Relaxed structures: amorphous SiO2/HfO2 with an oxide layer of 50% Cs and 50% Na

Each slab has the added oxide between SiO2 below and HfO2 above. Learned potentials melted, quenched and relaxed it. DFT then relaxed only its middle, for up to 12 steps.

A slab (Cs4Hf24Na4O100Si24), relaxed in r2SCAN:
156
Lattice="10.5 0 0 0 10.5 0 0 0 29" pbc="T T F"
O 4.544 0.043 5.246
O 7.251 0.693 5.162
O 0.292 7.362 5.193
O 1.915 9.595 5.317
O 9.718 9.804 5.278
O 3.735 7.748 5.387
O 5.562 2.706 5.636
O 0.119 4.393 5.61
Si 5.759 1.071 5.799
Si 0.486 8.895 5.762
Si 3.477 9.357 5.768
Si 8.717 0.44 5.894
O 9.642 1.796 5.892
O 4.323 5.068 5.892
Si 0.344 5.976 6.089
Si 3.5 6.407 6.349
Si 5.507 4.121 6.508
Si 10.071 3.192 6.605
O 6.832 5.11 6.639
O 1.92 6.02 6.567
O 9.479 6.137 7.019
O 5.866 0.78 7.395
O 8.721 3.647 7.369
O 0.529 8.757 7.396
O 3.595 9.379 7.396
O 8.28 10.356 7.365
Si 8.234 5.179 7.506
O 0.654 3.058 7.821
O 4.152 6.838 7.776
O 6.113 8.684 7.782
O 5.189 3.599 8.016
Si 6.819 10.139 8.049
Si 4.563 8.34 8.2
O 0.574 0.648 8.392
Si 0.458 9.596 8.768
O 7.848 5.806 8.943
Si 0.608 2.085 9.162
Si 5.618 3.292 9.542
O 1.804 9.204 9.614
O 9.644 9.244 9.633
O 6.536 10.401 9.648
O 9.598 2.051 9.847
O 7.215 3.113 9.783
O 4.279 8.244 9.77
O 4.896 1.953 10.023
Cs 2.281 5.41 9.962
O 1.681 2.488 10.223
O 5.1 4.501 10.476
Si 8.351 5.874 10.484
Si 3.111 9.068 10.535
Si 8.608 3.031 10.594
Si 5.468 0.589 10.728
O 9.251 4.526 10.707
O 9.458 6.98 10.853
O 3.93 10.4 10.91
Si 9.374 8.613 11.13
O 7.062 5.943 11.445
Na 2.943 1.753 11.846
O 2.686 8.208 11.828
Si 5.665 5.154 11.882
O 8.09 8.993 11.923
O 0.195 9.026 11.974
O 6.014 0.764 12.181
O 8.404 2.63 12.165
O 4.565 5.996 12.575
Na 8.111 0.493 12.694
O 6.205 3.92 12.855
Si 1.45 8.548 12.867
Na 0.047 5.486 13.091
Cs 5.638 8.492 13.25
Si 7.659 3.475 13.379
O 1.94 10.004 13.485
O 1.13 7.355 13.842
O 8.581 4.711 13.916
O 7.699 2.533 14.716
O 2.664 1.674 14.841
Si 2.308 0.078 14.932
O 0.516 3.854 15.072
Cs 3.474 5.911 15.291
O 3.629 9.726 15.413
Cs 9.267 7.881 15.61
Hf 9.164 3.784 15.71
Na 6.024 1.606 15.807
O 1.017 0.06 15.932
Hf 1.453 2.521 16.238
O 5.114 8.053 16.945
Si 4.145 9.345 16.929
O 9.932 2.279 16.953
O 9.038 5.132 17.047
O 2.694 3.701 17.262
O 5.002 0.177 17.395
O 2.292 1.324 17.731
O 2.693 9.121 17.684
O 5.902 2.641 17.903
O 5.772 5.47 17.865
O 2.367 6.39 17.969
O 9.487 10.309 18.015
Hf 1.027 10.362 18.068
Hf 4.008 2.242 18.262
O 9.34 7.351 18.477
Hf 5.75 7.235 18.797
Hf 9.385 2.047 18.948
O 0.341 3.826 18.963
Hf 9.394 5.414 19.035
Hf 2.21 4.762 19.108
O 7.129 8.77 19.087
O 8.151 3.631 19.2
Hf 6.171 4.211 19.259
Hf 2.546 7.811 19.318
Hf 5.893 10.382 19.311
O 4.505 8.79 19.398
O 0.795 8.896 19.435
O 4.044 3.735 19.52
Hf 9.165 8.979 19.457
O 7.689 0.914 19.715
O 0.477 1.119 19.697
O 4.289 1.024 19.802
O 7.406 6.07 19.757
O 0.795 6.195 19.846
O 4.071 6.365 19.818
O 2.387 4.879 21.39
O 5.886 4.877 21.388
O 9.383 4.879 21.391
O 2.388 10.13 21.387
O 5.885 10.126 21.389
O 9.383 10.129 21.386
O 2.387 2.156 21.583
O 5.885 2.153 21.583
O 9.385 2.155 21.582
O 2.385 7.404 21.581
O 5.885 7.401 21.582
O 9.385 7.404 21.582
Hf 0.635 1.041 21.869
Hf 4.135 1.039 21.874
Hf 7.635 1.038 21.873
Hf 0.634 6.29 21.874
Hf 4.134 6.288 21.871
Hf 7.634 6.288 21.873
Hf 2.387 3.624 22.974
Hf 5.886 3.623 22.971
Hf 9.385 3.624 22.973
Hf 2.386 8.874 22.97
Hf 5.886 8.872 22.972
Hf 9.385 8.874 22.969
O 0.635 4.918 23.346
O 4.136 4.915 23.344
O 7.633 4.915 23.346
O 0.634 10.167 23.339
O 4.135 10.165 23.346
O 7.636 10.165 23.345
O 0.635 2.476 23.398
O 4.135 2.474 23.4
O 7.636 2.474 23.399
O 0.635 7.727 23.397
O 4.134 7.724 23.396
O 7.635 7.724 23.398

A slab (Cs4Hf24Na4O100Si24), relaxed in r2SCAN:
156
Lattice="10.5 0 0 0 10.5 0 0 0 29" pbc="T T F"
O 6.674 5.241 5.144
O 9.338 4.465 5.285
O 5.724 2.921 5.389
O 8.583 6.984 5.374
O 5.652 0.36 5.518
O 3.814 4.537 5.6
O 0.122 8.522 5.616
O 7.84 9.416 5.612
O 0.932 2.723 5.661
Si 5.435 4.437 5.843
Si 8.158 5.497 5.774
O 5.369 8.294 5.764
O 1.144 0.239 5.859
O 3.397 1.702 5.952
O 3.029 6.829 5.981
Si 9.041 8.372 6.03
Si 5.002 1.686 6.135
Si 0.051 3.935 6.239
Si 6.322 9.556 6.178
Si 1.845 1.586 6.361
O 1.177 5.092 6.461
O 2.973 9.179 6.506
Si 1.333 9.261 6.463
Si 2.759 5.348 6.562
Si 4.019 7.942 6.596
O 5.596 4.886 7.405
O 8.157 5.403 7.402
O 9.838 3.473 7.634
O 5.412 1.902 7.68
O 8.956 8.503 7.652
O 6.14 9.698 7.796
O 1.737 1.59 7.981
O 4.577 7.365 8.033
O 0.969 8.95 8.02
O 3.217 5.222 8.145
Si 8.679 4.283 8.452
Si 4.744 5.787 8.458
O 9.903 0.354 8.714
Si 9.995 9.21 8.665
O 7.448 3.324 8.91
Si 6.276 2.238 9.004
Si 0.712 1.227 9.21
Si 6.211 9.898 9.426
O 6.922 0.869 9.578
O 9.261 5.069 9.698
O 5.342 5.675 9.934
O 0.223 2.579 9.993
O 5.35 3.057 10.045
O 7.051 8.632 10.014
O 9.639 8.611 10.137
O 1.481 0.318 10.303
O 4.816 10.161 10.284
Si 5.715 4.392 10.894
Si 8.302 8.248 11.031
Si 8.764 5.084 11.229
O 7.261 4.46 11.428
Si 0.659 3.074 11.486
O 2.14 3.783 11.467
O 8.605 6.678 11.536
Cs 2.445 7.214 11.581
Si 4.417 0.297 11.784
O 4.091 1.889 11.919
Si 1.388 0.154 11.954
O 9.955 4.171 11.976
O 4.673 4.436 12.115
O 2.983 10.185 12.272
O 0.884 1.724 12.401
Si 3.447 3.315 12.433
O 7.912 8.999 12.397
O 0.517 9.527 12.562
O 5.617 10.38 12.777
Si 6.613 9.166 13.464
O 5.714 7.856 13.667
O 3.095 3.48 13.95
Cs 10.17 7.412 14.197
Na 4.23 5.63 14.354
Na 3.886 8.997 14.434
O 2.555 7.132 14.828
O 7.276 9.793 14.8
Cs 5.349 2.228 15.262
Cs 0.686 2.963 15.373
O 3.776 0.067 16.018
Na 6.435 6.625 16.391
O 8.583 7.645 16.478
Na 1.435 10.117 16.563
Hf 2.562 6.722 16.72
Hf 7.886 9.647 16.743
O 4.237 5.605 16.827
O 9.441 0.417 16.996
O 1.289 5.229 17.127
O 6.597 0.608 17.45
O 6.082 8.612 17.456
O 0.837 8.066 17.591
O 3.369 8.339 17.678
Hf 4.489 10.061 17.69
O 1.296 1.507 17.87
O 6.517 4.871 17.89
Hf 9.507 7.163 18.193
O 9.54 5.034 18.389
O 4.411 1.553 18.482
Hf 9.99 1.229 18.748
O 8.477 8.989 18.686
Hf 4.546 5.077 18.754
O 8.223 2.427 19.043
O 2.97 3.731 19.084
Hf 1.167 4.892 19.092
O 2.782 6.334 19.073
Hf 6.351 1.525 19.214
Hf 7.77 4.579 19.31
Hf 6.726 8.217 19.346
Hf 1.986 8.342 19.26
O 2.944 10.165 19.272
Hf 2.548 1.706 19.366
O 8.001 6.635 19.497
O 0.46 2.996 19.756
O 5.737 3.406 19.789
O 5.404 6.662 19.756
O 0.412 6.8 19.791
O 5.804 10.095 19.783
O 0.273 10.233 19.768
O 1.656 1.423 21.404
O 6.904 1.415 21.399
O 1.649 4.932 21.401
O 6.898 4.918 21.395
O 1.657 8.437 21.411
O 6.906 8.413 21.402
O 4.375 1.421 21.596
O 9.625 1.422 21.6
O 4.369 4.921 21.587
O 9.621 4.927 21.594
O 4.376 8.424 21.599
O 9.627 8.426 21.606
Hf 0.235 3.176 21.881
Hf 5.485 3.172 21.876
Hf 0.239 6.676 21.89
Hf 5.489 6.67 21.878
Hf 0.243 10.176 21.895
Hf 5.491 10.171 21.883
Hf 2.902 1.425 22.989
Hf 8.151 1.419 22.987
Hf 2.901 4.925 22.984
Hf 8.147 4.92 22.983
Hf 2.907 8.426 22.994
Hf 8.152 8.419 22.991
O 1.601 3.183 23.355
O 4.045 3.175 23.406
O 6.85 3.171 23.353
O 9.292 3.172 23.406
O 1.608 6.68 23.364
O 4.051 6.67 23.405
O 6.854 6.664 23.356
O 9.297 6.669 23.415
O 1.607 10.184 23.375
O 4.05 10.176 23.411
O 6.855 10.168 23.36
O 9.297 10.172 23.417

A slab (Cs4Hf24Na4O100Si24), relaxed in r2SCAN:
156
Lattice="10.5 0 0 0 10.5 0 0 0 29" pbc="T T F"
O 9.456 5.36 5.103
O 6.75 5.894 5.124
O 4.896 7.964 5.098
O 4.37 0.25 5.399
O 0.571 7.324 5.399
O 1.628 4.806 5.485
O 2.514 9.02 5.5
O 4.18 5.397 5.557
Si 5.356 6.507 5.718
O 3.513 2.834 5.844
Si 0.357 5.767 5.838
Si 4.083 9.208 5.823
O 6.089 2.103 5.866
Si 8.049 5.33 5.929
O 0.042 10.028 5.853
Si 1.043 8.726 6.06
Si 4.574 1.642 6.217
Si 3.06 4.377 6.158
O 7.927 3.803 6.438
O 8.487 1.21 6.635
Si 7.349 2.369 6.846
Si 9.803 0.37 7.057
O 8.207 6.273 7.25
O 5.62 6.753 7.3
O 4.476 9.098 7.404
O 0.142 5.611 7.459
O 1.114 8.47 7.652
O 4.504 1.344 7.822
O 0.369 1.413 7.762
O 2.906 4.525 7.781
Si 4.758 7.742 8.238
O 9.441 9.755 8.186
O 6.78 2.412 8.382
Si 9.351 6.058 8.364
O 3.315 7.041 8.404
Si 0.017 8.71 8.81
Si 2.884 5.621 8.994
Si 5.504 1.651 9.06
O 9.668 7.394 9.185
Si 0.481 1.754 9.335
O 8.939 4.913 9.47
O 0.424 3.34 9.667
O 5.42 7.987 9.656
O 6.085 0.433 9.948
O 1.556 5.963 9.878
O 9.698 1.035 10.002
O 1.835 1.263 10.096
O 4.765 2.627 10.133
O 4.012 5.205 10.101
O 0.867 9.198 10.056
Na 6.898 4.592 10.518
Si 9.786 4.038 10.603
O 7.201 6.691 11.241
Si 5.989 7.66 11.163
O 8.888 2.94 11.382
Si 1.187 6.107 11.472
Si 6.386 0.244 11.555
Si 9.402 1.165 11.614
Si 1.805 1.206 11.735
Si 4.485 2.561 11.74
O 10.436 5.101 11.673
Si 4.016 5.471 11.706
Si 0.721 9.201 11.663
O 6.078 9.176 11.829
O 7.838 0.764 12.045
O 4.709 6.909 12.021
O 0.859 7.601 12.048
O 9.895 10.039 12.107
O 2.993 2.185 12.221
O 2.005 10.126 12.174
O 5.444 1.392 12.309
O 0.374 1.74 12.297
O 4.779 4.106 12.27
O 2.499 5.537 12.273
Na 4.348 8.59 13.796
Cs 8.503 8.123 14.274
Na 7.014 1.36 14.376
O 5.921 9.991 14.557
Cs 10.15 4.511 15.276
Cs 5.474 4.638 15.533
O 7.636 2.731 15.945
O 0.332 7.349 15.904
Cs 1.285 10.246 15.994
O 4.219 8.031 16.06
Hf 5.468 9.626 16.382
O 7.101 8.338 16.644
O 4.082 0.691 16.738
O 6.427 0.395 17.77
Hf 7.496 2.13 17.753
O 2.395 5.856 17.759
Hf 0.542 7.185 17.77
O 9.313 1.043 17.875
O 1.959 2.14 17.922
O 5.656 6.023 17.942
Hf 3.771 7.306 17.89
O 8.984 6.427 18.028
O 0.335 4.503 18.057
O 2.21 8.425 18.091
O 5.727 3.155 18.234
Hf 3.924 1.954 18.26
Hf 7.235 7.379 18.329
O 10.187 8.874 18.543
O 5.187 8.628 18.607
Hf 0.145 2.459 18.692
O 8.604 3.377 18.864
O 3.67 3.687 19.488
Hf 1.999 4.845 19.534
Hf 9.217 10.215 19.506
Hf 5.419 4.822 19.552
Hf 9.341 5.073 19.563
Na 2.037 9.96 19.565
Hf 5.958 10.157 19.637
O 7.584 8.858 19.658
O 4.167 0.781 19.82
O 0.312 0.915 20.03
O 7.487 0.991 20.025
O 7.346 5.869 19.985
O 3.933 6.21 19.956
O 0.521 6.317 19.985
O 0.487 3.62 20.278
O 2.204 5.01 21.677
O 5.71 5.011 21.679
O 9.204 5.007 21.681
O 2.204 10.259 21.677
O 5.713 10.259 21.678
O 9.204 10.258 21.681
O 2.203 2.283 21.87
O 5.706 2.285 21.872
O 9.203 2.283 21.878
O 2.205 7.534 21.869
O 5.708 7.534 21.873
O 9.206 7.533 21.875
Hf 0.453 1.168 22.164
Hf 3.955 1.171 22.161
Hf 7.454 1.167 22.166
Hf 0.454 6.419 22.163
Hf 3.956 6.42 22.161
Hf 7.456 6.418 22.165
Hf 2.205 3.754 23.259
Hf 5.705 3.754 23.261
Hf 9.204 3.753 23.264
Hf 2.207 9.004 23.259
Hf 5.709 9.004 23.262
Hf 9.207 9.003 23.264
O 0.453 5.046 23.635
O 3.954 5.046 23.631
O 7.455 5.044 23.638
O 0.455 10.296 23.636
O 3.957 10.297 23.63
O 7.456 10.294 23.64
O 0.455 2.606 23.688
O 3.953 2.606 23.685
O 7.452 2.603 23.691
O 0.458 7.856 23.687
O 3.956 7.856 23.686
O 7.457 7.853 23.691

A slab (Cs4Hf24Na4O100Si24), relaxed in r2SCAN:
156
Lattice="10.5 0 0 0 10.5 0 0 0 29" pbc="T T F"
O 3.771 7.743 5.191
O 9.585 5.311 5.295
O 9.465 2.635 5.418
O 9.933 0.17 5.469
O 1.26 6.575 5.468
O 5.697 9.625 5.472
O 1.648 9.165 5.569
O 7.476 1.032 5.832
O 9.752 8.157 5.848
Si 2.315 7.725 5.888
Si 10.224 6.617 6.033
O 6.062 6.858 5.963
Si 5.131 8.196 5.978
Si 9.016 1.282 6.186
O 4.958 1.707 6.169
Si 9.757 3.975 6.223
Si 0.182 9.459 6.185
Si 6.038 0.501 6.295
O 5.662 4.224 6.537
O 0.708 3.971 6.94
Si 4.71 3.021 7.107
O 3.136 3.356 7.135
Si 5.891 5.716 7.137
O 8.655 4.036 7.412
O 2.402 7.455 7.498
O 4.741 8.423 7.549
O 9.818 6.382 7.604
O 9.345 1.273 7.806
O 0.458 9.829 7.761
O 6.136 0.165 7.854
Si 1.774 3.389 8.005
O 4.539 5.926 8.028
O 7.151 5.95 8.126
Si 8.667 5.42 8.245
Si 3.788 7.325 8.305
O 1.317 1.88 8.436
Si 0.189 0.711 8.595
O 5.104 2.772 8.651
O 1.678 4.526 9.174
Si 6.339 10.378 9.43
O 7.886 10.019 9.648
O 9.441 4.978 9.687
O 3.618 7.506 9.895
O 5.457 9.165 9.939
O 10.287 0.345 10.113
Si 4.84 2.365 10.167
Si 0.502 4.865 10.27
O 5.828 1.114 10.371
O 3.221 2.186 10.375
O 9.531 8.285 10.715
Si 9.057 9.865 10.764
O 0.794 6.268 11.032
Si 4.323 8.612 10.958
Na 5.405 5.967 11.082
O 0.778 3.488 11.224
O 5.263 3.551 11.185
O 3.223 9.774 11.287
Si 2.168 2.574 11.571
Si 0.042 7.554 11.755
Na 9.695 1.879 11.919
O 1.573 1.16 12.151
O 5.001 7.908 12.182
O 8.692 10.395 12.2
O 1.041 8.757 12.261
Si 2.138 10.046 12.479
O 3.041 3.534 12.57
Si 4.72 3.534 12.775
O 9.717 6.824 12.977
O 5.295 5.035 13.181
O 7.97 4.619 13.566
Na 6.931 9.11 13.58
O 5.167 2.349 13.665
O 2.632 10.083 13.966
Si 8.828 5.979 14.099
Si 6.553 5.289 14.221
O 7.336 6.788 14.179
Na 4.448 0.679 14.96
Cs 7.854 1.962 14.962
Cs 4.379 7.702 15.064
Cs 0.763 8.048 15.23
Cs 2.003 2.547 15.327
O 9.632 5.632 15.413
O 6.057 4.948 15.662
O 6.193 10.109 15.659
O 4.139 1.134 17.433
O 7.89 3.835 17.441
O 0.911 3.922 17.485
O 4.223 3.868 17.511
O 4.225 9.124 17.544
O 8.062 9.086 17.535
O 0.84 1.13 17.596
O 7.96 1.075 17.606
O 7.831 6.332 17.596
O 0.97 6.41 17.582
O 4.293 6.358 17.608
O 0.854 9.174 17.646
Hf 6.205 10.221 17.607
Hf 9.574 5.104 17.746
Hf 6.098 5.046 17.775
Hf 2.612 5.06 18.069
Hf 2.607 10.295 18.081
Hf 9.622 10.288 18.12
Hf 4.364 2.427 19.021
Hf 7.823 2.492 19.05
Hf 0.819 2.532 19.093
Hf 0.864 7.701 19.146
Hf 4.391 7.73 19.1
Hf 7.864 7.686 19.079
O 6.141 8.808 19.149
O 6.088 3.606 19.218
O 9.598 3.635 19.232
O 6.053 1.088 19.415
O 2.579 3.59 19.429
O 6.093 6.311 19.521
O 9.64 6.305 19.467
O 2.61 8.838 19.465
O 9.626 8.847 19.504
O 2.616 1.085 19.586
O 9.617 1.124 19.606
O 2.6 6.334 19.614
O 0.849 2.227 21.224
O 4.355 2.226 21.218
O 7.853 2.228 21.221
O 0.854 7.478 21.234
O 4.356 7.479 21.234
O 7.857 7.481 21.235
O 0.855 4.952 21.422
O 4.355 4.952 21.417
O 7.854 4.955 21.423
O 0.853 10.2 21.421
O 4.354 10.199 21.421
O 7.854 10.2 21.428
Hf 2.604 0.816 21.704
Hf 6.104 0.815 21.706
Hf 9.603 0.818 21.71
Hf 2.605 6.069 21.715
Hf 6.104 6.07 21.714
Hf 9.605 6.07 21.716
Hf 0.853 3.481 22.808
Hf 4.354 3.479 22.803
Hf 7.852 3.479 22.806
Hf 0.854 8.734 22.817
Hf 4.353 8.733 22.818
Hf 7.854 8.732 22.821
O 2.605 2.188 23.173
O 6.102 2.185 23.175
O 9.6 2.187 23.181
O 2.606 4.628 23.236
O 6.101 4.627 23.235
O 9.603 4.628 23.236
O 2.604 7.44 23.188
O 6.105 7.437 23.19
O 9.607 7.44 23.191
O 2.604 9.883 23.239
O 6.1 9.881 23.242
O 9.605 9.883 23.242

A slab (Cs4Hf24Na4O100Si24), relaxed in r2SCAN:
156
Lattice="10.5 0 0 0 10.5 0 0 0 29" pbc="T T F"
O 0.125 0.099 5.013
O 0.422 7.996 5.071
O 2.744 9.601 5.22
O 8.546 9.056 5.317
O 8.246 1.367 5.438
Si 1.164 9.407 5.479
O 7.656 3.997 5.622
O 8.871 6.288 5.58
Si 9.131 0.048 5.72
Si 9.46 7.758 5.801
O 4.395 0.877 6.17
O 6.388 6.367 6.157
O 4.925 8.612 6.235
Si 7.792 2.586 6.427
Si 7.702 5.45 6.356
Si 3.871 9.848 6.405
O 3.899 6.18 6.877
Si 5.206 7.167 6.918
O 3.931 3.467 6.981
O 6.352 2.299 7.081
O 1.158 9.436 7.09
Si 4.771 2.083 7.213
O 9.299 10.493 7.349
O 9.624 7.905 7.436
O 8.867 2.793 7.638
Si 3.706 4.853 7.813
Si 10.282 9.322 7.897
O 7.91 5.144 7.962
O 3.472 9.816 7.993
O 2.251 5.004 8.512
O 5.641 7.363 8.483
O 4.45 1.598 8.726
Si 8.786 3.986 8.749
O 4.904 4.876 8.939
O 10.221 4.65 8.999
Si 3.844 0.192 9.289
O 10.386 9.442 9.495
Si 5.396 6.269 9.648
Si 1.171 4.715 9.669
O 8.074 3.522 10.081
O 2.535 0.555 10.163
O 4.884 9.944 10.3
O 1.417 3.276 10.405
O 6.677 6.096 10.615
O 4.115 6.657 10.582
O 1.233 5.828 10.839
Si 10.113 9.359 11.103
O 9.648 7.894 11.526
Si 8.244 3.176 11.646
O 8.991 10.401 11.602
Si 2.171 0.288 11.728
O 1.087 9.616 11.804
O 7.415 1.852 11.896
Si 0.914 3.011 11.942
Cs 4.602 2.959 11.884
Si 4.959 9.772 11.931
O 9.807 3.091 12.037
Si 6.855 5.809 12.224
Si 4.149 6.823 12.194
O 1.533 1.61 12.395
O 7.444 4.325 12.45
O 3.619 0.082 12.47
Si 1.34 5.746 12.477
O 4.685 8.293 12.49
O 6.379 10.191 12.498
Si 7.86 0.46 12.684
O 1.598 4.171 12.84
O 5.301 5.813 12.778
O 2.715 6.542 12.862
O 7.815 6.82 12.954
Si 9.366 7.4 13.078
O 10.47 6.163 13.166
O 8.276 0.708 14.154
O 9.42 8.361 14.284
Cs 9.04 4.097 15.547
Na 7.425 8.082 15.475
Cs 3.375 8.765 15.54
Na 10.075 0.621 15.827
Na 6.634 0.854 15.79
Cs 4.367 4.7 15.752
O 6.93 6.112 16.306
Na 10.271 7.733 16.316
O 1.487 6.238 16.373
O 6.303 2.873 16.496
O 6.065 9.365 16.547
O 0.605 2.471 16.66
O 0.868 9.588 16.712
O 8.15 8.025 18.135
O 5.292 0.9 18.211
O 7.86 0.851 18.211
O 2.853 4.251 18.16
Hf 1.744 6.116 18.218
Hf 6.993 6.108 18.18
O 2.891 7.98 18.232
Hf 1.383 2.744 18.334
O 8.091 4.239 18.262
O 2.375 0.878 18.444
Hf 6.508 2.657 18.364
Hf 6.481 9.612 18.387
Hf 1.436 9.493 18.506
O 5.56 4.72 18.701
O 0.409 4.721 18.906
O 0.402 7.517 18.91
O 5.673 7.521 18.872
O 10.307 2.345 19.563
O 10.299 9.884 19.61
Hf 3.97 0.902 19.776
Hf 9.245 4.192 19.843
Hf 9.203 8.042 19.809
Hf 8.975 0.874 19.871
Hf 3.976 4.227 19.868
Hf 4.033 8.002 19.898
O 5.142 2.585 20
O 5.13 9.706 19.987
O 3.029 6.117 20.228
O 8.311 6.132 20.178
O 2.638 2.679 20.335
O 7.867 9.6 20.34
O 7.884 2.626 20.353
O 2.656 9.575 20.355
O 3.879 0.872 21.978
O 9.132 0.873 21.99
O 3.88 4.379 21.983
O 9.131 4.375 21.991
O 3.879 7.871 21.98
O 9.132 7.87 21.99
O 1.353 0.872 22.176
O 6.604 0.873 22.18
O 1.35 4.375 22.17
O 6.605 4.374 22.18
O 1.349 7.869 22.176
O 6.603 7.873 22.183
Hf 2.469 2.624 22.458
Hf 7.722 2.623 22.47
Hf 2.47 6.123 22.463
Hf 7.722 6.125 22.474
Hf 2.467 9.621 22.46
Hf 7.72 9.623 22.472
Hf 5.13 0.872 23.564
Hf 10.387 0.871 23.571
Hf 5.133 4.373 23.568
Hf 10.388 4.372 23.572
Hf 5.129 7.872 23.569
Hf 10.385 7.87 23.574
O 3.837 2.624 23.932
O 9.091 2.623 23.945
O 3.835 6.132 23.941
O 3.836 9.624 23.933
O 9.092 9.624 23.943
O 1.034 2.625 23.987
O 6.278 2.623 23.992
O 1.034 6.118 23.994
O 6.277 6.121 23.996
O 9.089 6.129 23.951
O 1.035 9.62 23.993
O 6.278 9.623 23.996

A slab (Cs4Hf24Na4O100Si24), relaxed in r2SCAN:
156
Lattice="10.5 0 0 0 10.5 0 0 0 29" pbc="T T F"
O 7.008 1.477 5.124
O 7.602 4.289 5.157
O 7.91 9.407 5.21
O 3.692 1.853 5.325
O 3.615 4.779 5.425
O 8.846 6.849 5.383
O 2.352 7.379 5.5
O 5.194 10.15 5.528
O 0.074 8.82 5.733
O 2.514 9.981 5.827
Si 6.789 10.482 5.769
Si 7.038 2.917 5.894
Si 9.007 8.393 5.936
Si 7.943 5.652 6.03
Si 3.836 0.393 6.078
Si 3.943 3.288 6.079
Si 2.973 6.073 6.247
Si 1.629 8.667 6.221
O 6.534 6.389 6.342
O 5.534 3.272 6.435
O 1.665 5.462 6.999
O 8.116 2.613 7.06
O 2.869 3.189 7.309
O 4.109 6.675 7.253
O 8.678 5.124 7.394
O 6.96 10.434 7.389
O 8.649 8.45 7.534
O 0.127 3.354 7.612
O 3.984 0.674 7.684
Si 5.672 6.67 7.673
Si 1.584 4.051 7.777
O 1.655 8.47 7.847
Si 9.042 3.619 7.908
Si 7.398 9.168 8.31
O 1.395 0.614 8.426
O 6.181 8.06 8.369
O 5.913 5.393 8.641
Si 2.988 0.821 8.944
Si 1.488 9.532 9.017
Na 9.578 0.896 9.083
O 1.635 4.496 9.37
O 8.837 3.141 9.476
O 8.076 9.639 9.633
O 2.926 9.874 9.739
O 3.243 2.109 9.845
O 0.205 9.09 9.854
Si 5.882 5.208 10.272
O 4.5 4.402 10.51
Na 0.533 2.729 10.662
O 7.822 1.225 10.83
O 6.993 4.164 10.769
Si 1.704 5.113 10.908
Si 3.754 3.094 11.047
Si 7.986 2.886 11.139
O 2.417 6.551 11.062
O 5.872 6.618 11.107
Si 7.778 10.122 11.148
O 0.502 0.732 11.266
Si 0.154 9.714 11.386
O 0.246 5.257 11.544
O 6.419 9.332 11.494
O 2.401 3.79 11.672
O 3.983 8.406 11.831
O 4.553 2.131 12.028
O 9.328 3.252 12.013
Si 5.558 8.008 11.994
O 9.096 9.567 11.958
Si 2.542 7.738 12.22
O 1.258 8.798 12.162
O 7.069 2.669 12.735
Si 9.701 4.712 12.726
O 8.476 5.639 12.972
Si 5.682 2.024 13.285
Na 6.398 5.046 13.528
O 5.898 7.831 13.536
Cs 2.15 1.058 13.574
O 2.482 7.193 13.704
O 5.656 0.536 13.947
O 0.064 4.459 14.087
O 5.149 3.138 14.318
Cs 9.57 7.783 14.491
Hf 5.606 9.167 15.1
O 3.431 9.405 15.091
O 3.199 5.273 15.244
Cs 8.868 1.956 15.431
O 2.143 2.998 15.721
Hf 1.217 4.726 15.704
Hf 3.021 7.284 15.667
O 7.543 9.422 15.659
Hf 4.082 3.531 15.93
O 4.933 7.464 16.163
O 1.172 6.821 16.395
Hf 3.219 10.462 16.82
O 4.377 1.685 16.855
O 5.28 9.815 17.11
O 1.421 0.648 17.217
O 0.09 4.276 17.281
O 5.313 4.298 17.252
O 9.667 8.665 17.577
Hf 7.809 9.41 17.579
O 2.876 8.412 17.661
O 2.755 5.131 17.929
O 7.414 0.856 17.999
O 6.834 7.805 18.042
Hf 0.883 8.087 18.372
Cs 8.022 5.375 18.508
Hf 5.446 1.029 18.589
Hf 4.979 8.131 18.59
O 3.502 0.243 18.828
Hf 1.183 4.41 18.911
Hf 4.365 4.42 18.982
Hf 1.722 1.136 19.145
O 2.771 2.974 19.172
O 5.157 6.263 19.427
O 0.617 6.359 19.405
Na 8.527 2.044 19.501
O 0.294 2.632 19.528
O 5.656 2.82 19.494
O 0.862 9.74 19.516
O 5.81 9.719 19.542
O 4.266 1.034 21.163
O 9.516 1.016 21.163
O 4.267 4.527 21.157
O 9.516 4.517 21.157
O 4.266 8.036 21.16
O 9.516 8.02 21.161
O 1.546 1.027 21.359
O 6.796 1.025 21.356
O 1.545 4.524 21.359
O 6.795 4.524 21.353
O 1.543 8.029 21.36
O 6.795 8.028 21.355
Hf 0.431 2.774 21.644
Hf 5.68 2.775 21.642
Hf 0.433 6.273 21.644
Hf 5.683 6.276 21.638
Hf 0.429 9.776 21.647
Hf 5.679 9.777 21.645
Hf 8.265 1.02 22.747
Hf 3.021 4.527 22.745
Hf 8.268 4.519 22.743
Hf 3.018 8.03 22.747
Hf 8.266 8.02 22.746
Hf 3.016 1.029 22.75
O 4.314 2.783 23.119
O 9.56 2.768 23.115
O 4.317 6.279 23.111
O 9.565 6.264 23.116
O 4.311 9.781 23.12
O 9.56 9.765 23.121
O 1.87 2.779 23.175
O 7.119 2.773 23.17
O 1.876 6.279 23.17
O 7.123 6.273 23.167
O 1.869 9.781 23.176
O 7.118 9.773 23.173
